Relaxed surfaces of HfWTaGe (Cmcm)

Miller indices refer to the conventional cell with roughly a = 3.5 Å, b = 19.2 Å, c = 4.3 Å. A slab's termination, or an adsorbate's site, needn't be the most stable one. Unless it was free, the lattice is the bulk crystal's, which may come from another functional.

A (010) slab (4 Ge, 4 Hf, 4 Ta and 4 W atoms), relaxed in r2SCAN:
16
Lattice="3.4849 0 0 0 4.2041 0 0 0 31.971" pbc="T T F"
Hf 0 1.051 7.731
Ge 1.742 3.153 7.986
W 1.742 1.051 9.963
Ta 0 3.153 10.128
Ta 0 1.051 12.28
W 1.742 3.153 12.421
Ge 1.742 1.051 14.329
Hf 0 3.153 14.868
Hf 1.742 1.051 17.103
Ge 0 3.153 17.642
W 0 1.051 19.55
Ta 1.742 3.153 19.691
Ta 1.742 1.051 21.844
W 0 3.153 22.008
Ge 0 1.051 23.985
Hf 1.742 3.153 24.24
